Relaxed structures from a DFT study of a Si vacancy near the interface of SiO2 on the polar faces of 4H-SiC

They can include metastable forms and reference structures, such as a clean host or a free molecule. Learned potentials proposed many of the starting structures, and made any amorphous part.

A periodic cell (C182H16O126Si239, charge -2, net moment 2 μB), relaxed in HSE06:
563
Lattice="10.6704 11.089 0 -11.524 11.089 0 -0.8096 0.6209 25.9901" pbc="T T T"
C 4.059 4.633 0.514
C 3.64 15.714 0.508
C 3.167 7.625 0.635
C 4.517 12.709 0.637
C 0.968 5.298 0.731
C -4.941 6.861 0.72
C 6.155 6.861 0.713
C -7.922 7.623 0.654
C -2.825 9.031 0.716
C 8.271 9.034 0.704
C -3.558 12.136 0.744
C 7.535 12.137 0.739
C -6.586 12.721 0.658
C 0.545 16.388 0.735
C 1.887 2.378 0.77
C -1.087 3.051 0.798
C -1.914 6.066 0.816
C 0.18 8.288 0.814
C -5.792 9.815 0.796
C 5.308 9.813 0.783
C -8.777 10.559 0.773
C 2.317 10.56 0.767
C -0.673 11.201 0.781
C 10.425 11.202 0.779
C 1.46 13.469 0.771
C -1.508 14.142 0.806
C -4.491 14.978 0.79
C 6.604 14.978 0.794
C -2.338 17.157 0.815
C -0.243 19.378 0.817
Si 2.75 5.852 1.178
Si -7.897 13.985 1.242
Si 3.207 13.976 1.231
Si 2.329 16.935 1.181
Si 4.875 8.085 1.338
Si -4.063 10.327 1.285
Si 7.033 10.326 1.277
Si -5.789 16.218 1.303
Si 5.309 16.215 1.308
Si 0.604 3.576 1.394
Si -2.362 4.318 1.403
Si -0.228 6.583 1.446
Si -3.244 7.32 1.363
Si -6.219 8.085 1.353
Si 1.893 8.819 1.351
Si -1.117 9.499 1.39
Si -7.063 11.043 1.374
Si 4.037 11.04 1.364
Si -10.065 11.748 1.393
Si 1.033 11.75 1.392
Si -4.926 13.264 1.364
Si 6.168 13.261 1.36
Si 0.183 14.668 1.4
Si -2.786 15.41 1.402
Si -0.652 17.673 1.448
Si -3.671 18.413 1.354
Si 1.469 19.906 1.36
Si -1.545 20.589 1.385
Si -1.89 12.455 1.512
Si 9.204 12.453 1.506
C 2.745 5.841 3.126
C 2.322 16.928 3.131
C -3.226 7.318 3.242
C -6.223 8.072 3.231
C 4.873 8.071 3.218
C 1.9 8.804 3.235
C -4.067 10.312 3.2
C 7.03 10.312 3.193
C 4.032 11.034 3.241
C -4.933 13.239 3.245
C 6.162 13.239 3.243
C -7.908 13.984 3.166
C 3.193 13.983 3.161
C -5.801 16.199 3.199
C 5.296 16.199 3.204
C -3.651 18.408 3.235
C 1.474 19.893 3.244
C 0.614 3.605 3.268
C -2.366 4.356 3.271
C -0.227 6.569 3.295
C -1.103 9.52 3.267
C -7.067 11.035 3.251
C -10.06 11.754 3.269
C 1.038 11.757 3.267
C -1.925 12.476 3.343
C 9.17 12.475 3.338
C 0.19 14.697 3.274
C -2.791 15.446 3.271
C -0.651 17.659 3.298
C -1.529 20.609 3.265
Si 2.336 4.123 3.825
Si 4.442 6.34 3.825
Si -4.51 8.571 3.846
Si 6.587 8.571 3.837
Si -6.22 14.475 3.848
Si 4.877 14.474 3.849
Si 1.913 15.211 3.828
Si 4.016 17.428 3.833
Si 0.205 1.893 3.929
Si -0.657 4.841 3.898
Si -3.665 5.593 3.862
Si 1.492 7.071 3.854
Si -1.52 7.803 3.895
Si -7.496 9.306 3.877
Si 3.602 9.307 3.866
Si 0.614 10.026 3.885
Si -2.376 10.75 3.907
Si 8.72 10.748 3.905
Si -5.358 11.517 3.87
Si 5.739 11.516 3.866
Si -8.345 12.266 3.866
Si 2.755 12.266 3.859
Si -0.22 12.984 3.93
Si -3.23 13.722 3.898
Si 7.866 13.72 3.897
Si -1.082 15.933 3.901
Si -4.091 16.684 3.858
Si 1.067 18.158 3.861
Si -1.947 18.892 3.895
Si 0.185 21.113 3.891
C 2.334 4.122 5.73
C -3.664 5.594 5.749
C 4.444 6.342 5.722
C 1.485 7.072 5.743
C -4.516 8.565 5.74
C 6.582 8.565 5.731
C -6.221 14.466 5.742
C 4.877 14.469 5.744
C 1.91 15.214 5.736
C -4.091 16.684 5.744
C 4.017 17.432 5.733
C 0.193 1.894 5.798
C -0.662 4.847 5.772
C -1.521 7.806 5.772
C -7.501 9.303 5.767
C 3.598 9.305 5.753
C 0.612 10.031 5.772
C -2.383 10.754 5.782
C 8.716 10.752 5.781
C -5.364 11.504 5.757
C 5.735 11.504 5.752
C -8.35 12.259 5.764
C 2.75 12.263 5.757
C -0.234 12.987 5.799
C -3.236 13.72 5.772
C 7.862 13.718 5.772
C -1.088 15.939 5.774
C 1.059 18.161 5.752
C -1.947 18.895 5.773
C 0.185 21.116 5.782
Si 0.632 3.625 6.386
Si -2.377 4.358 6.377
Si 2.754 5.841 6.38
Si -0.223 6.576 6.373
Si -3.241 7.326 6.366
Si -6.223 8.066 6.378
Si 4.875 8.067 6.368
Si 1.899 8.799 6.386
Si -1.095 9.531 6.401
Si -4.091 10.277 6.401
Si 7.007 10.275 6.4
Si -7.071 11.025 6.398
Si 4.028 11.026 6.39
Si -10.053 11.754 6.414
Si 1.048 11.758 6.406
Si -1.954 12.484 6.389
Si 9.144 12.481 6.392
Si -4.948 13.225 6.381
Si 6.15 13.224 6.38
Si -7.921 13.979 6.391
Si 3.178 13.981 6.391
Si 0.206 14.719 6.388
Si -2.805 15.45 6.376
Si -5.805 16.198 6.359
Si 5.293 16.199 6.365
Si 2.326 16.932 6.393
Si -0.651 17.668 6.38
Si -3.669 18.417 6.366
Si 1.469 19.885 6.402
Si -1.524 20.618 6.411
C -2.375 4.356 8.249
C -0.222 6.58 8.242
C -3.246 7.332 8.236
C 4.872 8.065 8.25
C -2.804 15.445 8.245
C -5.811 16.197 8.232
C 5.286 16.203 8.242
C -3.674 18.422 8.233
C 0.633 3.625 8.258
C 2.746 5.837 8.265
C -6.224 8.064 8.268
C 1.893 8.8 8.264
C -1.097 9.536 8.278
C -4.095 10.279 8.287
C 7.003 10.28 8.281
C -7.076 11.019 8.29
C 4.023 11.024 8.276
C -10.06 11.756 8.3
C 1.042 11.762 8.289
C -1.958 12.48 8.255
C 9.141 12.477 8.258
C -4.955 13.213 8.257
C 6.142 13.217 8.254
C -7.924 13.971 8.283
C 3.175 13.977 8.284
C 0.208 14.722 8.261
C 2.318 16.932 8.287
C -0.65 17.674 8.251
C 1.464 19.885 8.29
C -1.527 20.622 8.29
Si -1.944 6.114 8.825
Si -4.544 14.947 8.832
Si 6.553 14.947 8.835
Si -2.374 17.204 8.829
Si -1.068 3.1 8.858
Si 1.044 5.344 8.912
Si -4.945 6.832 8.891
Si 3.172 7.564 8.904
Si 0.189 8.3 8.898
Si -2.811 9.046 8.903
Si -5.801 9.784 8.926
Si 5.296 9.785 8.92
Si -8.78 10.521 8.927
Si 2.323 10.523 8.914
Si -0.673 11.267 8.908
Si -3.66 12.007 8.917
Si 7.436 12.007 8.919
Si -6.654 12.74 8.943
Si 4.445 12.741 8.941
Si -9.627 13.487 8.932
Si 1.472 13.493 8.929
Si -1.494 14.195 8.851
Si -7.503 15.697 8.915
Si 3.594 15.699 8.924
Si 0.609 16.44 8.929
Si -5.376 17.92 8.882
Si 2.747 18.655 8.928
Si -0.248 19.39 8.924
Si -3.244 20.134 8.918
Si -1.109 22.35 8.927
C -1.058 3.085 10.714
C -1.946 6.12 10.668
C -1.48 14.179 10.704
C -4.554 14.933 10.675
C 6.542 14.943 10.678
C -2.379 17.205 10.666
C 1.039 5.337 10.813
C -4.946 6.835 10.781
C -7.922 7.57 10.829
C 3.167 7.564 10.779
C 0.18 8.294 10.779
C -2.815 9.045 10.791
C -5.803 9.784 10.825
C 5.29 9.787 10.802
C -8.786 10.521 10.811
C 2.315 10.525 10.793
C -0.679 11.273 10.792
C -3.656 12.01 10.82
C 7.436 12.015 10.81
C -9.632 13.492 10.832
C 1.467 13.503 10.828
C -7.502 15.693 10.812
C 3.594 15.704 10.825
C 0.601 16.44 10.84
C -5.384 17.913 10.756
C -0.259 19.385 10.814
C -3.253 20.13 10.805
C -1.118 22.353 10.818
C -6.658 12.736 10.864
C 4.439 12.744 10.858
Si -2.378 4.351 11.09
Si -2.805 15.443 11.091
Si -5.34 5.097 11.388
Si -0.266 6.56 11.393
Si -3.227 7.299 11.384
Si 1.89 8.793 11.411
Si -1.093 9.54 11.389
Si -4.09 10.28 11.437
Si -10.075 11.759 11.419
Si 1.036 11.763 11.405
Si -4.931 13.253 11.446
Si 6.167 13.255 11.446
Si -5.768 16.184 11.376
Si -0.725 17.656 11.439
Si -3.686 18.385 11.393
Si 1.446 19.887 11.436
Si -1.55 20.623 11.439
Si -1.538 1.415 11.479
Si 0.588 3.62 11.463
Si 2.755 5.851 11.451
Si -6.212 8.062 11.469
Si 4.884 8.062 11.46
Si 6.989 10.271 11.461
Si -7.091 10.998 11.484
Si 4.015 10.996 11.476
Si -1.946 12.513 11.453
Si -7.938 13.991 11.5
Si 3.161 13.991 11.501
Si 0.161 14.712 11.469
Si 2.318 16.936 11.468
C -2.37 4.34 12.811
C -2.788 15.386 12.81
C -5.721 16.15 13.242
C -3.561 18.21 13.21
C -5.297 5.098 13.262
C 2.778 5.851 13.347
C -0.293 6.53 13.288
C -3.208 7.271 13.274
C 4.79 8.03 13.283
C 1.858 8.801 13.276
C -1.095 9.554 13.252
C -4.091 10.278 13.322
C 7.012 10.448 13.279
C -10.07 11.759 13.273
C 1.035 11.767 13.257
C 1.427 19.886 13.308
C -1.551 20.636 13.317
C 0.551 3.624 13.412
C -6.193 8.06 13.408
C -7.092 10.977 13.406
C 4.001 10.991 13.383
C -1.948 12.528 13.423
C -4.917 13.257 13.367
C 6.171 13.299 13.358
C 0.122 14.714 13.42
C 2.338 16.955 13.371
C -0.759 17.637 13.354
C -1.535 1.445 13.46
C -7.957 14.002 13.454
C 3.139 14.017 13.457
Si -0.916 4.795 13.838
Si -3.472 5.438 13.784
Si -1.507 7.811 13.832
Si -3.911 16.487 13.778
Si -2.762 2.881 13.871
Si -6.557 6.304 13.929
Si 4.588 6.337 13.892
Si 1.426 7.075 13.884
Si -10.518 10.039 13.902
Si 0.612 10.04 13.871
Si -2.376 10.769 13.913
Si 2.726 12.232 13.949
Si -3.18 13.947 13.869
Si -6.19 14.501 13.943
Si 4.906 14.517 13.947
Si -1.359 15.877 13.856
Si 0.96 18.164 13.916
Si -2.052 18.918 13.924
Si 0.203 1.872 13.998
Si 2.241 4.202 14.035
Si -4.443 8.526 13.955
Si -7.561 9.216 14.039
Si 3.581 9.203 13.996
Si 8.666 10.742 13.999
Si -5.367 11.521 13.96
Si 5.713 11.54 13.96
Si -8.382 12.234 13.959
Si -0.211 12.955 13.997
Si 1.805 15.287 14.048
C -2.395 4.419 15.123
C -2.834 15.459 15.125
H 1.254 7.137 15.332
H 0.833 18.246 15.367
O 4.817 6.154 15.516
O -1.567 7.941 15.461
O -10.439 10.213 15.545
O 0.652 10.208 15.514
O -2.371 10.515 15.543
O -2.298 19.026 15.524
O -6.302 6.173 15.558
O -4.109 8.564 15.585
O 3.325 8.954 15.606
O 8.631 10.486 15.621
O -5.452 11.554 15.579
O 5.6 11.68 15.563
O -8.576 12.11 15.59
O 2.518 12.115 15.576
O -6.002 14.707 15.569
O 5.073 14.741 15.573
O 0.427 1.659 15.656
O 2.008 4.471 15.656
O -7.772 8.939 15.661
O -0.002 12.731 15.656
O 1.567 15.583 15.668
Si -2.609 9.007 16.108
H -2.415 4.464 16.208
Si -10.001 11.634 16.223
Si 1.109 11.612 16.212
H -2.861 15.501 16.209
Si -3.121 20.142 16.407
Si -6.307 16.011 16.485
Si 4.759 16.006 16.522
O 6.876 8.719 16.705
H -0.699 1.77 17.036
O 2.511 6.751 17.045
Si 2.449 5.149 17.072
Si 3.184 8.244 17.073
Si -8.018 8.255 17.126
Si -5.286 11.864 17.14
Si 5.819 12.023 17.113
H -1.102 12.815 17.089
Si 1.976 16.229 17.105
O 2.021 17.846 17.112
O -4.047 12.876 17.333
O 7.047 13.076 17.27
O -7.604 15.653 17.383
O 3.457 15.678 17.417
O -5.205 16.351 17.61
O -4.82 5.259 17.659
O 4.646 8.178 17.686
O -2.326 8.969 17.672
O 4.486 12.773 17.685
O -6.559 8.213 17.813
O -5.019 10.426 17.85
O -9.862 11.507 17.823
O 1.26 11.461 17.807
O -6.609 12.585 17.75
O -2.336 20.088 17.838
O -1.064 1.586 17.911
O 6.148 10.697 17.911
O 2.13 9.058 18.008
O -1.486 12.603 17.95
O -9.007 9.11 18.078
Si 5.941 9.065 18.209
O 1.559 4.619 18.32
O 1.09 15.668 18.337
Si -2.88 13.247 18.388
Si 8.215 13.32 18.352
O -2.292 3.847 18.516
O -2.739 14.862 18.515
Si -5.495 9.092 18.635
O -2.098 6.525 18.735
O -2.431 17.559 18.706
Si -2.675 8.026 18.928
Si -9.585 10.349 18.947
Si 1.585 10.279 18.908
O -4.287 8.095 19.028
Si -2.916 19.098 18.985
Si -6.93 13.351 19.146
O -4.506 19.257 19.116
Si 4.158 13.344 19.159
Si -5.595 16.173 19.208
Si -5.204 5.074 19.265
O -8.497 13.716 19.295
O 2.583 13.691 19.327
O -6.018 14.626 19.423
Si -2.362 5.117 19.503
O 5.017 14.646 19.533
Si -2.764 16.177 19.469
Si 1.924 3.744 19.641
H -6.218 6.027 19.708
O 5.066 9.526 19.677
O 0.18 10.01 19.68
Si 1.477 14.797 19.664
H -6.627 17.096 19.665
O -3.318 12.557 19.789
O 7.797 12.62 19.753
O -0.275 21.17 19.75
O -6.167 9.59 20.003
O -3.845 5.27 20.126
O 2.669 10.593 20.073
O -8.512 10.704 20.13
O -4.247 16.341 20.088
O 0.56 3.051 20.17
O -2.015 8.658 20.242
O 4.627 12.22 20.196
O 0.124 14.094 20.212
O -6.498 12.295 20.286
Si 4.282 10.647 20.445
O -2.253 19.556 20.386
O -1.298 4.877 20.691
Si -6.979 10.808 20.657
O -1.713 15.941 20.671
Si -0.936 9.717 20.8
O 2.467 4.683 20.879
O 2.013 15.77 20.877
Si -1.353 20.782 20.882
Si 8.28 12.264 21.243
Si -0.482 3.609 21.287
O -1.776 11.009 21.303
O 9.243 10.956 21.292
Si -2.806 12.26 21.282
Si -0.917 14.692 21.307
O -1.488 2.443 21.729
O 1.062 6.703 21.771
O -1.96 13.559 21.761
O 0.652 17.805 21.797
O 4.694 10.566 22.042
O -0.229 9.019 22.083
Si 1.677 5.257 22.174
O -6.549 10.716 22.219
O -4.125 12.017 22.22
O 6.967 12.069 22.191
Si 1.243 16.343 22.183
O -0.571 20.176 22.181
O 0.45 4.216 22.491
O 0.008 15.314 22.507
Si 0.204 7.64 22.767
Si -0.204 18.742 22.8
Si 5.649 11.484 22.966
Si -5.44 11.548 23.068
O -1.117 6.797 23.228
O -1.534 17.9 23.236
O 2.546 5.515 23.517
O 2.14 16.556 23.515
O 4.733 12.565 23.743
O -6.264 12.684 23.844
O -2.269 4.466 24.125
O 1.149 7.927 24.057
O -2.686 15.555 24.13
O 0.74 18.959 24.106
O -7.415 14.79 24.244
O 3.768 14.774 24.245
O -1.359 2.032 24.344
O -6.004 5.997 24.33
O -7.154 8.189 24.299
O 3.937 8.187 24.29
O -4.419 8.254 24.31
O -4.926 10.662 24.307
O 6.189 10.663 24.252
O -1.756 13.126 24.349
O -6.443 17.083 24.333
O -4.845 19.337 24.31
O -8.731 10.099 24.353
O 2.391 10.128 24.351
O -2.384 10.381 24.363
O 0 11.248 24.354
O -11.092 11.28 24.355
O -8.867 12.652 24.378
O 2.186 12.692 24.388
O -2.795 21.459 24.365
Si -1.504 5.879 24.49
Si -1.924 16.972 24.49
Si 3.284 16.241 24.614
Si -7.841 16.268 24.62
Si 3.675 13.261 24.722
Si -5.774 7.517 24.845
Si 5.319 7.518 24.836
Si -8.648 8.553 24.8
Si 2.443 8.572 24.776
Si 7.314 9.684 24.834
Si -7.425 13.292 24.761
Si -3.781 9.681 24.854
Si -9.592 11.32 24.921
Si 1.501 11.332 24.916
Si -1.462 11.632 24.911
Si 9.632 11.634 24.907
Si -2.317 3.126 25.065
Si -2.719 14.217 25.073
O -0.1 5.664 25.312
O -0.525 16.741 25.318
O -2.542 6.763 25.374
O -4.067 13.235 25.361
O 6.99 13.253 25.352
O -2.961 17.855 25.375
H 0.993 3.006 25.666
H -0.651 8.864 25.71
H -6.632 10.443 25.693
H 4.474 10.448 25.68
H 0.563 14.098 25.668
H -5.27 15.586 25.686
H 5.824 15.587 25.691
H -1.071 19.953 25.713
